Relaxed structures from a DFT study of Si on Zn's site next to a vacancy of Zn in ZnO (P63mc)

They can include metastable forms and reference structures, such as a clean host or a free molecule. Learned potentials proposed many of the starting structures, and made any amorphous part.

A periodic cell (O150SiZn148, charge +2, net moment 2 μB), relaxed in HSE06:
299
Lattice="16.2469 0 0 -8.1234 14.0702 0 0 0 15.663" pbc="T T T"
Zn 0.002 1.836 0.009
Zn 3.246 1.836 0.009
Zn 6.511 1.885 0
Zn 12.984 1.885 0
Zn -1.623 4.682 0
Zn 1.624 4.691 0.027
Zn 4.871 4.682 0
Zn -4.896 10.282 0.015
Zn -1.62 10.312 0.004
Zn 4.868 10.312 0.004
Zn 8.145 10.282 0.015
Zn -3.235 13.162 0.028
Zn 6.484 13.162 0.028
Si -6.499 13.14 0.074
O -6.499 13.066 1.749
O -0.005 1.86 1.99
O 3.254 1.86 1.99
O 6.496 1.871 1.976
O 9.748 1.873 1.971
O 12.999 1.871 1.976
O -1.621 4.682 1.976
O 1.624 4.679 1.995
O 4.87 4.682 1.976
O 8.122 4.688 1.971
O 11.374 4.688 1.971
O -3.25 7.502 1.97
O 0 7.5 1.977
O 3.249 7.5 1.977
O 6.498 7.502 1.97
O 9.748 7.503 1.971
O -4.88 10.312 1.975
O -1.629 10.317 1.982
O 1.624 10.316 1.977
O 4.877 10.317 1.982
O 8.128 10.312 1.975
O -3.262 13.131 1.984
O -0.005 13.129 1.969
O 3.254 13.129 1.969
O 6.51 13.131 1.984
Zn 4.89 0.943 2.631
Zn 8.129 0.935 2.605
Zn 11.366 0.935 2.605
Zn 14.605 0.943 2.631
Zn 1.624 0.975 2.599
Zn -0.007 3.752 2.619
Zn 3.256 3.752 2.619
Zn 6.503 3.752 2.607
Zn 9.748 3.75 2.6
Zn 12.992 3.752 2.607
Zn -1.625 6.563 2.605
Zn 1.624 6.568 2.612
Zn 4.874 6.563 2.605
Zn 8.122 6.561 2.604
Zn 11.373 6.561 2.604
Zn -3.239 9.364 2.615
Zn 0.003 9.376 2.609
Zn 3.246 9.376 2.609
Zn 6.487 9.364 2.615
Zn 9.748 9.356 2.626
Zn -4.826 12.15 2.623
Zn 8.074 12.15 2.623
Zn -1.611 12.187 2.615
Zn 1.624 12.192 2.602
Zn 4.859 12.187 2.615
O 1.624 0.911 4.558
O 4.874 0.931 4.602
O 8.122 0.934 4.587
O 11.373 0.934 4.587
O 14.621 0.931 4.602
O 0 3.744 4.597
O 3.248 3.744 4.597
O 6.499 3.75 4.588
O 12.997 3.75 4.588
O 9.748 3.751 4.584
O -1.628 6.566 4.587
O 1.624 6.566 4.592
O 4.876 6.566 4.587
O 8.124 6.57 4.587
O 11.371 6.57 4.587
O -3.255 9.384 4.591
O -0.003 9.38 4.591
O 3.251 9.38 4.591
O 6.503 9.384 4.591
O 9.748 9.383 4.596
O -4.887 12.195 4.568
O -1.63 12.192 4.591
O 1.624 12.194 4.585
O 4.879 12.192 4.591
O 8.136 12.195 4.568
Zn -0.002 1.87 5.214
Zn 3.25 1.87 5.214
Zn 6.507 1.878 5.219
Zn 9.748 1.876 5.212
Zn 12.988 1.878 5.219
Zn -1.63 4.692 5.215
Zn 1.624 4.694 5.213
Zn 4.879 4.692 5.215
Zn 8.125 4.692 5.212
Zn 11.37 4.692 5.212
Zn -3.251 7.504 5.22
Zn -0.003 7.504 5.216
Zn 3.251 7.504 5.216
Zn 6.5 7.504 5.22
Zn 9.748 7.501 5.225
Zn -4.875 10.311 5.232
Zn -1.624 10.314 5.224
Zn 1.624 10.318 5.215
Zn 4.873 10.314 5.224
Zn 8.124 10.311 5.232
Zn -6.499 13.121 5.235
Zn -3.248 13.125 5.224
Zn 0.001 13.13 5.218
Zn 3.247 13.13 5.218
Zn 6.496 13.125 5.224
O -0.004 1.874 7.201
O 3.252 1.874 7.201
O 6.502 1.878 7.204
O 9.748 1.877 7.198
O 12.993 1.878 7.204
O -1.63 4.695 7.201
O 1.624 4.694 7.199
O 4.879 4.695 7.201
O 8.124 4.695 7.198
O 11.371 4.695 7.198
O -3.252 7.512 7.205
O -0.003 7.505 7.202
O 3.251 7.505 7.202
O 6.501 7.511 7.205
O 9.748 7.515 7.209
O -4.878 10.324 7.209
O -1.63 10.319 7.208
O 1.624 10.319 7.2
O 4.878 10.319 7.208
O 8.127 10.324 7.209
O -6.499 13.124 7.202
O -3.254 13.125 7.202
O -0.002 13.13 7.203
O 3.251 13.13 7.203
O 6.503 13.125 7.202
Zn 1.624 0.93 7.788
Zn 4.887 0.93 7.809
Zn 8.129 0.936 7.822
Zn 11.367 0.936 7.822
Zn 14.609 0.93 7.809
Zn -0.004 3.764 7.802
Zn 3.253 3.764 7.802
Zn 6.504 3.757 7.821
Zn 9.748 3.754 7.818
Zn 12.991 3.757 7.821
Zn -1.629 6.573 7.824
Zn 1.624 6.575 7.82
Zn 4.877 6.573 7.824
Zn 8.124 6.57 7.825
Zn 11.371 6.57 7.825
Zn -3.254 9.384 7.837
Zn 0 9.382 7.822
Zn 3.248 9.382 7.822
Zn 6.502 9.384 7.837
Zn 9.748 9.385 7.847
Zn -4.874 12.192 7.846
Zn -1.623 12.192 7.831
Zn 1.624 12.193 7.825
Zn 4.871 12.192 7.831
Zn 8.122 12.192 7.846
O 4.88 0.931 9.809
O 8.125 0.936 9.812
O 11.37 0.936 9.812
O 14.616 0.931 9.809
O 1.624 0.952 9.782
O 0 3.76 9.802
O 3.249 3.76 9.802
O 6.498 3.755 9.813
O 9.748 3.755 9.807
O 12.998 3.755 9.813
O -1.629 6.572 9.815
O 1.624 6.571 9.811
O 4.878 6.572 9.815
O 8.124 6.573 9.814
O 11.371 6.573 9.814
O -3.261 9.392 9.827
O -0.002 9.383 9.811
O 3.25 9.383 9.811
O 6.509 9.392 9.827
O 9.748 9.399 9.84
O -4.873 12.209 9.825
O -1.626 12.197 9.822
O 1.624 12.195 9.814
O 4.875 12.197 9.822
O 8.122 12.209 9.825
Zn 0.005 1.873 10.316
Zn 3.243 1.873 10.316
Zn 6.509 1.88 10.417
Zn 9.748 1.882 10.425
Zn 12.986 1.88 10.417
Zn -1.631 4.7 10.421
Zn 1.624 4.702 10.414
Zn 4.879 4.7 10.421
Zn 8.127 4.696 10.426
Zn 11.368 4.696 10.426
Zn -3.255 7.512 10.433
Zn -0.002 7.51 10.427
Zn 3.251 7.51 10.427
Zn 6.503 7.512 10.433
Zn 9.748 7.511 10.432
Zn -1.623 10.316 10.432
Zn 1.624 10.318 10.43
Zn 4.872 10.316 10.432
Zn -3.246 13.126 10.44
Zn 0.003 13.132 10.434
Zn 3.245 13.132 10.434
Zn 6.494 13.126 10.44
Zn -4.875 10.338 10.461
Zn 8.124 10.338 10.461
Zn -6.499 13.157 10.476
O -0.229 2.012 12.322
O 3.478 2.012 12.323
O 6.505 1.88 12.416
O 9.748 1.883 12.416
O 12.99 1.88 12.416
O -1.625 4.692 12.422
O 1.624 4.7 12.418
O 4.873 4.691 12.422
O 8.123 4.697 12.417
O 11.372 4.697 12.417
O -3.254 7.516 12.426
O -0.004 7.502 12.419
O 3.252 7.502 12.419
O 6.503 7.516 12.426
O 9.748 7.522 12.424
O -1.622 10.312 12.424
O 1.624 10.316 12.421
O 4.87 10.312 12.424
O -6.499 13.136 12.399
O -0.005 13.13 12.428
O 3.254 13.13 12.428
O -4.869 10.358 12.472
O 8.117 10.358 12.472
O -3.255 13.116 12.456
O 6.503 13.116 12.456
Zn 8.14 0.936 13.041
Zn 11.355 0.936 13.041
Zn 6.512 3.761 13.041
Zn 9.748 3.759 13.041
Zn 12.984 3.761 13.041
Zn -1.635 6.585 13.042
Zn 1.624 6.597 13.044
Zn 4.883 6.585 13.042
Zn 8.128 6.573 13.039
Zn 11.368 6.573 13.039
Zn -3.249 9.39 13.044
Zn 0.003 9.378 13.042
Zn 3.245 9.378 13.042
Zn 6.497 9.39 13.044
Zn 9.748 9.393 13.03
Zn -1.613 12.173 13.045
Zn 1.624 12.189 13.04
Zn 4.861 12.172 13.045
Zn -4.937 12.261 12.984
Zn 8.185 12.261 12.984
Zn 4.961 0.886 13.068
Zn 14.534 0.886 13.068
Zn 0.005 3.857 13.09
Zn 3.243 3.857 13.09
O 4.862 0.931 15.029
O 8.116 0.932 15.026
O 11.38 0.932 15.026
O 14.634 0.931 15.029
O 0.024 3.697 15.044
O 3.225 3.697 15.044
O 6.489 3.749 15.025
O 13.006 3.749 15.025
O 9.748 3.751 15.027
O 1.624 6.547 15.03
O -1.622 6.557 15.029
O 4.87 6.557 15.029
O 8.119 6.572 15.027
O 11.376 6.572 15.027
O -3.273 9.416 15.04
O -0.005 9.378 15.031
O 3.254 9.378 15.031
O 6.522 9.416 15.04
O 9.748 9.393 15.027
O -1.674 12.197 15.039
O 1.624 12.191 15.03
O 4.923 12.197 15.039
O -5.141 12.355 15.183
O 8.39 12.355 15.183
O 1.624 0.65 15.356
Zn 9.748 1.874 15.652
Zn 8.123 4.692 15.651
Zn 11.373 4.692 15.651
Zn -3.247 7.508 15.651
Zn 0.001 7.502 15.66
Zn 3.247 7.502 15.66
Zn 6.496 7.508 15.651
Zn 9.748 7.491 15.651
Zn 1.624 10.313 15.658
Zn -0.005 13.126 15.651
Zn 3.253 13.126 15.651

A periodic cell (O150SiZn148, charge +1, net moment 1 μB), relaxed in HSE06:
299
Lattice="16.2469 0 0 -8.1234 14.0702 0 0 0 15.663" pbc="T T T"
Zn 3.249 1.877 0.004
Zn 6.494 1.88 0.013
Zn 1.624 4.696 -0.001
Zn 4.874 4.694 0.003
Zn 8.122 4.687 0.007
Zn 11.366 4.691 -0.001
Zn -3.25 7.505 0
Zn -1.624 10.32 0.001
Zn -3.248 13.132 0.005
Zn 0 13.128 0.003
O 0.004 1.879 1.985
O 3.251 1.876 1.995
O 6.489 1.881 2.002
O 9.745 1.878 1.969
O 12.99 1.871 1.978
O -1.624 4.693 1.986
O 1.624 4.694 1.987
O 4.876 4.691 1.995
O 8.121 4.681 2.001
O 11.361 4.687 1.992
O -3.252 7.503 1.989
O -0.001 7.51 1.985
O 3.247 7.509 1.983
O 6.496 7.502 1.982
O 9.747 7.5 1.985
O -4.873 10.314 1.985
O -1.626 10.324 1.992
O 1.624 10.324 1.978
O 4.871 10.314 1.969
O 8.123 10.314 1.977
O -6.498 13.131 1.984
O -3.247 13.133 2
O -0.005 13.131 1.99
O 3.242 13.135 1.958
O 6.503 13.128 1.966
Zn 1.621 0.934 2.605
Zn 4.866 0.936 2.615
Zn 8.126 0.941 2.573
Zn 11.362 0.93 2.585
Zn 14.625 0.929 2.576
Zn 9.747 3.742 2.621
Zn 0 3.754 2.604
Zn 3.244 3.757 2.605
Zn 6.494 3.759 2.62
Zn 12.997 3.754 2.582
Zn -1.623 6.57 2.605
Zn 1.624 6.572 2.605
Zn 4.87 6.574 2.606
Zn 8.12 6.569 2.601
Zn 11.371 6.565 2.607
Zn -3.25 9.378 2.607
Zn 0.005 9.384 2.606
Zn 3.249 9.387 2.606
Zn 6.494 9.383 2.6
Zn 9.744 9.378 2.601
Zn -4.88 12.188 2.601
Zn -1.625 12.192 2.617
Zn 1.632 12.195 2.601
Zn 4.872 12.194 2.578
Zn 8.12 12.188 2.598
O 1.626 0.935 4.597
O 4.88 0.942 4.625
O 8.113 0.942 4.572
O 14.622 0.932 4.574
O 11.345 0.952 4.587
O 6.494 3.735 4.632
O 9.744 3.718 4.624
O 12.995 3.75 4.582
O -0.003 3.751 4.596
O 3.244 3.754 4.597
O -1.624 6.567 4.596
O 1.624 6.571 4.594
O 4.869 6.566 4.596
O 8.12 6.559 4.591
O 11.371 6.554 4.6
O -3.244 9.38 4.599
O 0.004 9.389 4.596
O 3.242 9.395 4.595
O 6.495 9.38 4.586
O 9.749 9.373 4.589
O -4.876 12.189 4.592
O -1.614 12.208 4.628
O 1.602 12.215 4.595
O 4.881 12.199 4.553
O 8.127 12.188 4.586
Zn 12.979 1.857 5.102
Zn 9.736 1.844 5.246
Zn -0.005 1.873 5.204
Zn 3.236 1.884 5.211
Zn 6.506 1.865 5.164
Zn -1.627 4.692 5.205
Zn 1.617 4.698 5.213
Zn 4.86 4.7 5.213
Zn 8.129 4.695 5.213
Zn 11.369 4.681 5.207
Zn -3.251 7.5 5.214
Zn 0.001 7.511 5.212
Zn 3.246 7.52 5.213
Zn 6.495 7.511 5.212
Zn 9.744 7.501 5.209
Zn -4.879 10.31 5.211
Zn -1.62 10.312 5.213
Zn 1.627 10.339 5.225
Zn 4.874 10.338 5.218
Zn 8.12 10.312 5.21
Zn -6.506 13.126 5.212
Zn -3.266 13.122 5.208
Zn 3.267 13.137 5.244
Zn 6.495 13.118 5.201
Zn 0.007 13.155 5.163
O 13.248 2.01 7.102
O 3.28 13.034 7.137
O 9.293 1.848 7.225
O 0.014 1.878 7.198
O 3.279 1.879 7.205
O 11.334 4.642 7.206
O -1.631 4.691 7.201
O 1.623 4.694 7.203
O 4.884 4.661 7.206
O 8.112 4.692 7.2
O -3.255 7.496 7.205
O -0.004 7.517 7.202
O 3.243 7.515 7.201
O 6.495 7.492 7.198
O 9.749 7.491 7.197
O -4.867 10.309 7.199
O 4.888 10.304 7.197
O 8.134 10.301 7.197
O -1.611 10.363 7.207
O 1.59 10.368 7.212
O -6.492 13.133 7.201
O -3.255 13.128 7.199
O 6.525 13.117 7.189
O 6.652 1.715 7.312
O -0.043 13.466 7.288
Zn 1.638 0.934 7.826
Si 8.066 0.972 7.817
Zn 9.713 3.728 7.842
Zn 0.001 3.756 7.833
Zn 3.237 3.76 7.837
Zn 6.51 3.798 7.841
Zn -1.618 6.578 7.831
Zn 1.622 6.577 7.827
Zn 4.865 6.572 7.819
Zn 8.12 6.576 7.828
Zn 11.362 6.554 7.824
Zn -3.241 9.378 7.822
Zn 0.005 9.39 7.836
Zn 3.243 9.411 7.809
Zn 6.497 9.375 7.824
Zn 9.753 9.367 7.825
Zn -4.89 12.173 7.828
Zn -1.661 12.204 7.843
Zn 1.74 12.25 7.848
Zn 4.859 12.218 7.819
Zn 8.134 12.168 7.826
Zn 4.823 0.892 7.856
Zn 14.712 0.862 7.872
Zn 12.983 3.843 7.884
O 8.083 0.953 9.484
O 1.634 0.937 9.808
O 4.874 0.931 9.817
O 14.645 0.934 9.821
O 3.25 3.749 9.817
O 6.499 3.744 9.802
O 0.002 3.753 9.814
O 9.729 3.756 9.807
O 13.001 3.763 9.829
O -1.624 6.567 9.813
O 1.622 6.568 9.811
O 4.872 6.561 9.804
O 8.122 6.562 9.811
O 11.372 6.556 9.806
O -3.244 9.383 9.806
O -0.005 9.387 9.816
O 3.243 9.385 9.799
O 6.504 9.371 9.81
O 9.754 9.373 9.81
O -4.87 12.191 9.811
O -1.623 12.214 9.803
O 1.612 12.208 9.803
O 4.891 12.18 9.811
O 8.131 12.189 9.81
O 11.39 0.945 9.982
Zn 6.455 1.9 10.436
Zn 9.834 1.895 10.397
Zn 12.994 1.859 10.435
Zn 1.623 4.697 10.444
Zn 4.863 4.7 10.446
Zn -3.251 7.502 10.437
Zn 0 7.508 10.442
Zn 3.248 7.513 10.43
Zn 6.496 7.504 10.439
Zn 9.748 7.5 10.441
Zn -4.875 10.311 10.441
Zn -1.626 10.316 10.443
Zn 1.629 10.322 10.432
Zn 4.877 10.315 10.428
Zn 8.124 10.312 10.435
Zn -6.501 13.129 10.442
Zn 0.008 13.104 10.421
Zn 6.498 13.119 10.448
Zn 3.278 13.164 10.398
Zn 0.011 1.881 10.454
Zn 3.237 1.881 10.456
Zn -1.615 4.695 10.458
Zn 8.12 4.703 10.455
Zn 11.368 4.689 10.455
Zn -3.265 13.121 10.462
O 0.013 1.878 12.433
O 3.258 1.877 12.432
O 6.507 1.868 12.387
O 9.705 1.882 12.389
O 13.021 1.892 12.447
O -1.621 4.697 12.436
O 1.628 4.692 12.427
O 4.877 4.684 12.424
O 8.115 4.69 12.427
O 11.367 4.687 12.431
O -3.251 7.507 12.421
O -0.001 7.509 12.425
O 3.249 7.504 12.416
O 6.498 7.497 12.423
O 9.748 7.499 12.424
O -4.871 10.318 12.424
O -1.625 10.33 12.422
O 1.617 10.323 12.415
O 4.876 10.31 12.416
O 8.128 10.314 12.42
O -6.491 13.133 12.425
O -3.247 13.135 12.432
O 3.247 13.112 12.423
O 6.506 13.131 12.429
O -0.008 13.16 12.377
Zn 11.371 0.938 12.972
Zn 9.742 3.747 13.049
Zn 1.625 6.571 13.049
Zn 3.247 9.384 13.039
Zn 6.499 9.378 13.042
Zn 9.749 9.377 13.048
Zn 1.626 12.201 13.032
Zn 4.871 12.19 13.037
Zn 8.127 12.189 13.046
Zn 1.629 0.935 13.059
Zn 4.877 0.938 13.059
Zn 8.125 0.944 13.07
Zn 14.627 0.938 13.054
Zn 0.002 3.754 13.057
Zn 3.247 3.756 13.06
Zn 6.498 3.75 13.056
Zn 13 3.755 13.061
Zn -1.625 6.573 13.055
Zn 4.871 6.568 13.05
Zn 8.122 6.568 13.057
Zn 11.374 6.566 13.054
Zn -3.247 9.381 13.053
Zn 0 9.384 13.05
Zn -4.875 12.19 13.059
Zn -1.619 12.2 13.052
O 1.63 0.938 15.043
O 4.878 0.939 15.041
O 8.114 0.938 15.044
O 11.365 0.943 14.992
O 14.626 0.938 15.043
O 6.497 3.747 15.038
O 0.002 3.755 15.041
O 3.251 3.752 15.044
O 9.742 3.753 15.033
O 12.994 3.758 15.049
O -1.625 6.571 15.04
O 1.624 6.569 15.035
O 4.871 6.564 15.036
O 8.122 6.56 15.043
O 11.373 6.566 15.039
O -3.246 9.382 15.038
O -0.003 9.385 15.036
O 3.244 9.381 15.026
O 6.499 9.376 15.028
O 9.751 9.377 15.034
O -4.869 12.195 15.043
O -1.624 12.198 15.034
O 1.612 12.198 15.02
O 4.874 12.192 15.027
O 8.13 12.19 15.031
Zn 9.758 1.875 15.641
Zn 12.987 1.869 15.638
Zn 4.872 10.316 15.646
Zn 3.247 13.14 15.624
Zn 6.5 13.126 15.643
Zn 0.001 1.878 15.659
Zn -1.624 4.694 15.659
Zn 0.001 7.509 15.659
Zn 3.248 7.51 15.658
Zn 6.496 7.505 15.658
Zn 9.747 7.503 15.66
Zn -4.875 10.314 15.66
Zn 1.626 10.323 15.652
Zn 8.122 10.314 15.653
Zn -6.5 13.13 15.66

A periodic cell (O150SiZn148), relaxed in HSE06:
299
Lattice="16.2469 0 0 -8.1234 14.0702 0 0 0 15.663" pbc="T T T"
Zn 3.245 1.877 0.006
Zn 6.495 1.881 0.021
Zn 4.873 4.692 0.008
Zn 8.126 4.686 0.013
Zn -3.249 7.502 -0.001
Zn -0.001 7.505 -0.001
Zn 3.247 7.509 0
Zn 6.497 7.506 0.001
Zn 9.75 7.502 0
Zn -4.875 10.315 0.002
Zn -1.624 10.32 0.008
Zn -3.248 13.133 0.012
Zn 0.002 13.129 0.011
O 12.991 1.872 1.934
O 3.245 13.139 1.946
O 0.002 1.881 1.968
O 3.25 1.875 1.996
O 6.491 1.881 2.009
O 9.751 1.878 1.96
O -1.624 4.692 1.968
O 1.622 4.693 1.985
O 4.875 4.69 1.999
O 8.123 4.681 2.005
O 11.362 4.687 1.979
O -3.251 7.503 1.986
O -0.002 7.509 1.985
O 3.247 7.508 1.988
O 6.498 7.502 1.988
O 9.749 7.501 1.987
O -4.873 10.315 1.989
O -1.625 10.325 1.998
O 1.625 10.324 1.983
O 4.872 10.314 1.971
O 8.123 10.316 1.979
O -6.499 13.133 1.983
O -3.246 13.134 2.005
O -0.005 13.133 1.996
O 6.504 13.13 1.954
Zn 1.61 0.939 2.609
Zn 4.865 0.939 2.621
Zn 8.139 0.947 2.579
Zn 11.382 0.94 2.595
Zn 14.613 0.939 2.58
Zn -0.009 3.75 2.608
Zn 9.757 3.738 2.624
Zn 12.999 3.74 2.584
Zn 3.24 3.756 2.611
Zn 6.496 3.76 2.627
Zn -1.625 6.559 2.608
Zn 1.621 6.568 2.61
Zn 4.87 6.574 2.613
Zn 8.124 6.568 2.608
Zn 11.374 6.557 2.61
Zn -3.249 9.375 2.612
Zn 0.007 9.382 2.612
Zn 3.251 9.388 2.613
Zn 6.494 9.386 2.608
Zn 9.743 9.378 2.607
Zn -4.884 12.191 2.606
Zn -1.622 12.194 2.624
Zn 1.642 12.201 2.603
Zn 4.873 12.202 2.578
Zn 8.114 12.196 2.602
O 14.624 0.928 4.548
O 4.884 12.198 4.549
O 1.623 0.938 4.594
O 4.881 0.945 4.629
O 8.12 0.946 4.576
O 11.354 0.952 4.572
O -0.006 3.75 4.591
O 6.495 3.737 4.636
O 9.746 3.717 4.623
O 3.244 3.755 4.6
O 12.992 3.758 4.553
O -1.624 6.566 4.592
O 1.624 6.569 4.597
O 4.87 6.566 4.602
O 8.121 6.559 4.596
O 11.371 6.557 4.598
O -3.243 9.382 4.602
O 0.005 9.388 4.599
O 3.244 9.394 4.6
O 6.496 9.38 4.591
O 9.748 9.374 4.594
O -4.876 12.191 4.594
O -1.612 12.21 4.634
O 1.604 12.214 4.592
O 8.127 12.188 4.585
Zn -0.031 1.868 5.225
Zn 3.228 1.883 5.217
Zn 6.511 1.865 5.167
Zn -1.644 4.675 5.225
Zn 1.606 4.692 5.22
Zn 4.858 4.698 5.219
Zn 8.139 4.69 5.218
Zn 11.388 4.67 5.214
Zn -3.248 7.495 5.217
Zn -0.004 7.505 5.218
Zn 3.244 7.519 5.219
Zn 6.498 7.511 5.218
Zn 9.75 7.499 5.216
Zn -4.879 10.311 5.215
Zn -1.618 10.311 5.218
Zn 1.629 10.342 5.229
Zn 4.874 10.347 5.225
Zn 8.119 10.319 5.217
Zn -6.511 13.133 5.215
Zn -3.267 13.125 5.213
Zn 6.492 13.139 5.208
Zn 0.014 13.159 5.162
Zn 3.276 13.161 5.247
Zn 9.766 1.839 5.254
Zn 12.991 1.866 5.253
O 13.166 1.977 7.131
O 3.261 12.974 7.128
O 9.287 1.847 7.227
O 0.044 1.873 7.2
O 3.287 1.878 7.208
O -1.615 4.731 7.202
O 1.626 4.694 7.207
O 4.887 4.659 7.212
O 8.118 4.688 7.204
O 11.339 4.659 7.204
O -3.254 7.512 7.205
O -0.001 7.523 7.205
O 3.245 7.512 7.207
O 6.5 7.489 7.203
O 9.754 7.494 7.203
O -4.866 10.312 7.202
O 1.583 10.35 7.215
O 4.892 10.298 7.202
O 8.137 10.307 7.203
O -1.612 10.367 7.212
O -6.483 13.129 7.202
O -3.254 13.128 7.203
O 6.528 13.122 7.189
O 6.649 1.715 7.315
O -0.048 13.465 7.291
Zn 1.627 0.934 7.827
Zn 14.587 0.94 7.811
Si 8.063 0.972 7.818
Zn -0.025 3.742 7.813
Zn 9.742 3.723 7.83
Zn 13 3.718 7.824
Zn 3.232 3.757 7.836
Zn 6.516 3.798 7.843
Zn 11.376 6.542 7.822
Zn -1.622 6.576 7.833
Zn 1.617 6.572 7.826
Zn 4.867 6.571 7.822
Zn 8.129 6.572 7.828
Zn -3.242 9.382 7.827
Zn -0.001 9.384 7.841
Zn 3.246 9.413 7.809
Zn 6.502 9.378 7.824
Zn 9.754 9.369 7.828
Zn -4.891 12.175 7.833
Zn -1.659 12.207 7.847
Zn 4.869 12.234 7.811
Zn 8.124 12.19 7.824
Zn 4.823 0.892 7.861
Zn 1.726 12.228 7.855
O 8.076 0.951 9.487
O 1.644 0.933 9.814
O 4.876 0.93 9.823
O 14.647 0.929 9.81
O 3.254 3.75 9.819
O 6.5 3.745 9.806
O 0.005 3.755 9.807
O 9.726 3.759 9.801
O 13 3.77 9.817
O -1.623 6.579 9.82
O 1.624 6.57 9.814
O 4.874 6.56 9.809
O 8.122 6.564 9.813
O 11.371 6.565 9.809
O -3.244 9.389 9.812
O -0.008 9.386 9.824
O 3.243 9.383 9.803
O 6.507 9.367 9.813
O 9.755 9.375 9.814
O -4.867 12.19 9.816
O -1.623 12.215 9.81
O 1.601 12.196 9.81
O 4.89 12.173 9.809
O 8.136 12.186 9.813
O 11.366 0.926 10.083
Zn 0.001 1.875 10.424
Zn 6.455 1.901 10.44
Zn 9.817 1.905 10.4
Zn 12.993 1.861 10.376
Zn -1.624 4.69 10.429
Zn 1.618 4.694 10.436
Zn 4.864 4.699 10.448
Zn 11.38 4.686 10.431
Zn -3.252 7.504 10.436
Zn 0.001 7.505 10.444
Zn 3.249 7.511 10.431
Zn 6.498 7.503 10.442
Zn 9.75 7.501 10.44
Zn -4.876 10.312 10.445
Zn -1.626 10.317 10.448
Zn 1.628 10.314 10.439
Zn 4.879 10.314 10.426
Zn 8.124 10.314 10.435
Zn -6.503 13.13 10.441
Zn 0.008 13.107 10.427
Zn 3.276 13.138 10.404
Zn 6.498 13.132 10.424
Zn 3.236 1.882 10.456
Zn 8.124 4.704 10.453
Zn -3.265 13.122 10.467
O 0.018 1.878 12.415
O 3.261 1.878 12.435
O 6.504 1.868 12.392
O 9.688 1.891 12.397
O 13.025 1.895 12.423
O -1.618 4.702 12.42
O 1.631 4.693 12.423
O 4.878 4.684 12.428
O 8.112 4.693 12.428
O 11.363 4.692 12.418
O -3.252 7.511 12.424
O 0.002 7.51 12.43
O 3.251 7.503 12.42
O 6.498 7.496 12.427
O 9.746 7.501 12.427
O -4.871 10.319 12.43
O -1.625 10.331 12.429
O 1.615 10.318 12.422
O 4.877 10.303 12.417
O 8.128 10.312 12.423
O -6.489 13.131 12.426
O -3.247 13.135 12.438
O 3.245 13.091 12.434
O 6.507 13.126 12.417
O -0.01 13.16 12.384
Zn 11.373 0.938 12.919
Zn 14.625 0.94 13.024
Zn -0.002 3.752 13.038
Zn 9.745 3.752 13.046
Zn 13.001 3.752 13.031
Zn -1.626 6.569 13.047
Zn 1.625 6.568 13.05
Zn 11.374 6.563 13.049
Zn 3.249 9.383 13.043
Zn 6.5 9.378 13.045
Zn 1.623 12.197 13.04
Zn 4.878 12.188 13.034
Zn 8.124 12.192 13.04
Zn 1.625 0.937 13.051
Zn 4.875 0.939 13.065
Zn 8.123 0.944 13.079
Zn 3.246 3.756 13.06
Zn 6.5 3.751 13.059
Zn 4.871 6.568 13.054
Zn 8.123 6.568 13.06
Zn -3.247 9.381 13.057
Zn -0.001 9.381 13.056
Zn 9.749 9.377 13.052
Zn -4.877 12.191 13.064
Zn -1.619 12.201 13.059
O 1.631 0.938 15.036
O 4.879 0.94 15.046
O 11.363 0.941 14.958
O 14.629 0.937 15.016
O 6.498 3.748 15.042
O 0.003 3.755 15.025
O 3.252 3.753 15.045
O 9.741 3.755 15.031
O 12.994 3.762 15.023
O -1.625 6.572 15.033
O 1.625 6.568 15.037
O 4.872 6.564 15.041
O 8.122 6.56 15.046
O 11.373 6.568 15.035
O -3.246 9.383 15.043
O -0.003 9.384 15.042
O 3.245 9.38 15.03
O 6.5 9.375 15.032
O 9.751 9.377 15.038
O -4.868 12.195 15.048
O -1.624 12.199 15.04
O 1.609 12.196 15.027
O 4.876 12.189 15.024
O 8.131 12.189 15.026
O 8.112 0.938 15.051
Zn -0.005 1.878 15.647
Zn 9.769 1.873 15.633
Zn 12.985 1.868 15.605
Zn -1.626 4.689 15.647
Zn 3.25 13.149 15.614
Zn 6.5 13.133 15.636
Zn 1.619 4.692 15.661
Zn 11.372 4.688 15.655
Zn 1.627 10.323 15.659
Zn 4.873 10.319 15.65
Zn 8.122 10.318 15.657
Zn -6.503 13.133 15.66
